Relaxed structures: Fm-3m Ag(111) on Cmcm Ca3VN3(001)

12 cells of Ag(111) on 2 of Ca3VN3(001), with [01-1] along [100]; the film is strained by +3.2% and −1.9% in the plane and −0.3% along its normal. The learned potential PET-MAD placed the film on the substrate, for up to three pairs of terminations. DFT then relaxed up to 6 Å on each side of the interface, with the rest of the substrate held and the rest of the film rigid, and the same atoms of each slab alone.

The interface (Ag60Ca54N54V18), relaxed in r2SCAN+rVV10:
186
Lattice="5.4002 6.5583 0 -7.9647 6.5583 0 0 0 46.08" pbc="T T F"
Ca -7.155 5.895 6.936
Ca -0.473 5.895 6.936
Ca 0.593 2.573 7.032
N -1.967 3.75 7.022
Ca -3.696 5.477 7.033
Ca 2.987 5.477 7.033
N -5.35 7.768 7.015
N 1.333 7.768 7.015
V -3.724 8.565 6.968
V 2.959 8.565 6.968
Ca -0.689 9.131 7.032
N -3.25 10.308 7.022
N -2.324 7.412 7.075
N 4.359 7.412 7.075
Ca -1.914 3.931 9.447
V -5.564 4.583 9.41
V 1.119 4.583 9.41
N -6.962 5.736 9.414
N -0.28 5.736 9.414
Ca -5.504 7.684 9.447
Ca 1.178 7.684 9.447
Ca -3.197 10.489 9.447
Ca -0.885 0.731 9.476
N 0.662 2.843 9.453
N -3.946 5.366 9.453
N 2.737 5.366 9.453
Ca -2.167 7.289 9.476
N -0.62 9.401 9.453
N -1.012 0.833 11.933
V -2.411 1.986 11.933
Ca 0.626 2.636 11.933
N -1.947 3.732 11.933
Ca -3.749 5.439 11.933
Ca 2.934 5.439 11.933
Ca -7.101 5.847 11.933
Ca -0.419 5.847 11.933
N -2.294 7.391 11.933
N -5.318 7.753 11.933
N 1.364 7.753 11.933
V -3.694 8.544 11.933
Ca -0.657 9.194 11.933
N -3.229 10.29 11.933
Ca -0.864 0.711 14.456
N 0.665 2.827 14.456
Ca -1.908 3.923 14.456
V -5.553 4.573 14.456
V 1.129 4.573 14.456
N -3.929 5.364 14.456
N 2.754 5.364 14.456
N -6.953 5.725 14.456
N -0.27 5.725 14.456
Ca -2.146 7.269 14.456
Ca -5.498 7.678 14.456
Ca 1.184 7.678 14.456
N -0.618 9.385 14.456
Ca -3.19 10.481 14.456
N -1.012 0.833 16.98
V -2.411 1.986 16.98
Ca 0.626 2.636 16.98
N -1.947 3.732 16.98
Ca -3.749 5.439 16.98
Ca 2.934 5.439 16.98
Ca -7.101 5.847 16.98
Ca -0.419 5.847 16.98
N -2.294 7.391 16.98
N -5.318 7.753 16.98
N 1.364 7.753 16.98
V -3.694 8.544 16.98
Ca -0.657 9.194 16.98
N -3.229 10.29 16.98
Ca -0.864 0.711 19.503
N 0.665 2.827 19.503
Ca -1.908 3.923 19.503
V -5.553 4.573 19.503
V 1.129 4.573 19.503
N -3.929 5.364 19.503
N 2.754 5.364 19.503
N -6.953 5.725 19.503
N -0.27 5.725 19.503
Ca -2.146 7.269 19.503
Ca -5.498 7.678 19.503
Ca 1.184 7.678 19.503
N -0.618 9.385 19.503
Ca -3.19 10.481 19.503
N -1.012 0.833 22.026
V -2.411 1.986 22.026
Ca 0.626 2.636 22.026
N -1.947 3.732 22.026
Ca -3.749 5.439 22.026
Ca 2.934 5.439 22.026
Ca -7.101 5.847 22.026
Ca -0.419 5.847 22.026
N -2.294 7.391 22.026
N -5.318 7.753 22.026
N 1.364 7.753 22.026
V -3.694 8.544 22.026
Ca -0.657 9.194 22.026
N -3.229 10.29 22.026
N 0.644 2.832 24.527
Ca -1.912 3.928 24.538
N 2.734 5.346 24.507
N -3.935 5.378 24.531
N -6.957 5.74 24.532
N -0.285 5.728 24.53
Ca -2.145 7.263 24.519
Ca 4.541 7.263 24.52
Ca -5.507 7.684 24.55
Ca 1.173 7.666 24.522
N -0.609 9.408 24.512
Ca -3.176 10.492 24.529
V -5.558 4.595 24.574
V 1.106 4.574 24.565
N -2.047 3.621 26.887
N 4.316 7.406 26.859
N -2.337 7.453 26.857
N 1.373 7.748 26.881
N -5.264 7.872 26.911
N -3.234 10.284 26.897
Ca 0.591 2.596 27.036
Ca 2.95 5.425 27.008
Ca -3.691 5.452 27.047
Ca -0.649 9.168 27.016
Ca -0.441 5.948 27.138
Ca -1.794 12.425 27.15
V 2.947 8.499 27.289
V -3.677 8.588 27.277
Ag -3.434 10.788 29.634
Ag 1.561 4.82 29.732
Ag 0.613 7.605 29.709
Ag -5.308 8.66 29.701
Ag -3.079 3.288 29.766
Ag 3.438 7.021 29.793
Ag -2.307 8.106 29.758
Ag -0.544 10.407 29.796
Ag -0.26 2.694 29.926
Ag -4.212 6.015 29.941
Ag -1.27 5.432 29.962
Ag -7.1 6.502 30.01
Ag 3.223 5.362 32.094
Ag -0.759 8.657 32.111
Ag -3.68 9.205 32.115
Ag -0.436 1.034 32.23
Ag 1.411 3.199 32.158
Ag -1.513 3.772 32.24
Ag -4.38 4.294 32.19
Ag 0.356 5.956 32.187
Ag -2.592 6.51 32.211
Ag -5.492 7.06 32.242
Ag 2.116 8.135 32.156
Ag -1.898 11.355 32.203
Ag 1.205 1.532 34.521
Ag -1.687 2.079 34.521
Ag 3.005 3.718 34.521
Ag 0.113 4.265 34.521
Ag -2.778 4.811 34.521
Ag -5.669 5.358 34.521
Ag 4.805 5.904 34.521
Ag 1.914 6.451 34.521
Ag -0.978 6.998 34.521
Ag -3.869 7.544 34.521
Ag 0.822 9.184 34.521
Ag -2.069 9.73 34.521
Ag -0.078 2.588 36.849
Ag -2.97 3.134 36.849
Ag 1.722 4.774 36.849
Ag -1.17 5.32 36.849
Ag -4.061 5.867 36.849
Ag -6.952 6.413 36.849
Ag 3.522 6.96 36.849
Ag 0.631 7.506 36.849
Ag -2.261 8.053 36.849
Ag -5.152 8.6 36.849
Ag -0.461 10.239 36.849
Ag -3.352 10.786 36.849
Ag -0.27 0.912 39.194
Ag 1.53 3.098 39.194
Ag -1.361 3.644 39.194
Ag -4.252 4.191 39.194
Ag 3.33 5.284 39.194
Ag 0.439 5.831 39.194
Ag -2.452 6.377 39.194
Ag -5.343 6.924 39.194
Ag 2.239 8.017 39.194
Ag -0.652 8.563 39.194
Ag -3.543 9.11 39.194
Ag -1.743 11.296 39.194

The strained slab of Fm-3m Ag(111) alone (Ag60), relaxed in r2SCAN+rVV10:
60
Lattice="5.4002 6.5583 0 -7.9647 6.5583 0 0 0 22.4" pbc="T T F"
Ag -0.229 2.708 6.525
Ag -3.119 3.255 6.525
Ag 1.573 4.892 6.525
Ag -1.319 5.441 6.524
Ag -4.21 5.988 6.525
Ag -7.103 6.534 6.524
Ag 3.372 7.079 6.525
Ag 0.482 7.626 6.525
Ag -2.409 8.173 6.524
Ag -5.301 8.719 6.525
Ag -0.609 10.359 6.525
Ag -3.5 10.904 6.525
Ag -0.425 1.035 8.858
Ag 1.376 3.22 8.858
Ag -1.515 3.769 8.858
Ag -4.406 4.314 8.858
Ag 3.177 5.406 8.858
Ag 0.286 5.953 8.858
Ag -2.606 6.5 8.858
Ag -5.499 7.046 8.858
Ag 2.086 8.14 8.858
Ag -0.805 8.685 8.858
Ag -3.697 9.231 8.858
Ag -1.897 11.417 8.858
Ag 1.193 1.538 11.203
Ag -1.699 2.085 11.203
Ag 2.993 3.724 11.203
Ag 0.101 4.271 11.203
Ag -2.79 4.817 11.203
Ag -5.681 5.364 11.203
Ag 4.793 5.91 11.203
Ag 1.902 6.457 11.203
Ag -0.99 7.003 11.203
Ag -3.881 7.55 11.203
Ag 0.81 9.19 11.203
Ag -2.081 9.736 11.203
Ag -0.09 2.594 13.531
Ag -2.982 3.14 13.531
Ag 1.71 4.78 13.531
Ag -1.182 5.326 13.531
Ag -4.073 5.873 13.531
Ag -6.964 6.419 13.531
Ag 3.51 6.966 13.531
Ag 0.619 7.512 13.531
Ag -2.273 8.059 13.531
Ag -5.164 8.605 13.531
Ag -0.473 10.245 13.531
Ag -3.364 10.791 13.531
Ag -0.282 0.918 15.876
Ag 1.518 3.104 15.876
Ag -1.373 3.65 15.876
Ag -4.264 4.197 15.876
Ag 3.318 5.29 15.876
Ag 0.427 5.836 15.876
Ag -2.464 6.383 15.876
Ag -5.355 6.929 15.876
Ag 2.227 8.023 15.876
Ag -0.664 8.569 15.876
Ag -3.555 9.116 15.876
Ag -1.755 11.302 15.876
